Relaxed structures from a DFT study of a free-standing (001) film of 6 cation layers cut from monoclinic (P21/c) Hf0.5Zr0.5O2; Hf and Zr in alternate planes, bare

They can include metastable forms, forms that only their symmetry keeps from distorting, and reference structures, such as a clean host or a free molecule. Many lattices were held, and may come from another functional. Learned potentials proposed many of the starting structures, and made any amorphous part.

A film (6 Hf, 24 O and 6 Zr atoms), relaxed in r2SCAN+rVV10:
36
Lattice="5.1087 0 0 0 5.2076 0 0 0 29.2" pbc="T T F"
O 4.098 1.48 6.985
O 1.331 4.179 7.312
Hf 2.87 0.233 7.92
Zr 0.138 2.775 8.105
O 1.622 1.534 8.666
O 3.66 3.883 9.033
O 3.992 1.215 9.563
O 0.895 3.551 10.053
Hf 2.54 2.385 10.472
Zr 4.811 4.98 10.837
O 1.321 0.978 11.26
O 3.214 3.899 11.779
O 3.656 1.356 12.137
O 0.461 4.283 12.732
Hf 2.134 0.235 13.09
Zr 4.365 2.828 13.487
O 0.92 1.663 13.864
O 2.789 3.937 14.44
O 3.247 1.273 14.753
O 0.032 3.529 15.368
Hf 1.705 2.385 15.716
Zr 3.936 4.986 16.116
O 0.5 0.948 16.49
O 2.375 3.871 17.061
O 2.821 1.329 17.411
O 4.732 4.275 17.978
Hf 1.265 0.236 18.364
Zr 3.517 2.835 18.736
O 0.074 1.668 19.145
O 2.026 3.984 19.641
O 2.385 1.304 20.157
O 4.424 3.661 20.569
Hf 0.819 2.426 21.052
Zr 3.188 4.969 21.335
O 4.769 1.032 21.886
O 1.961 3.665 22.215
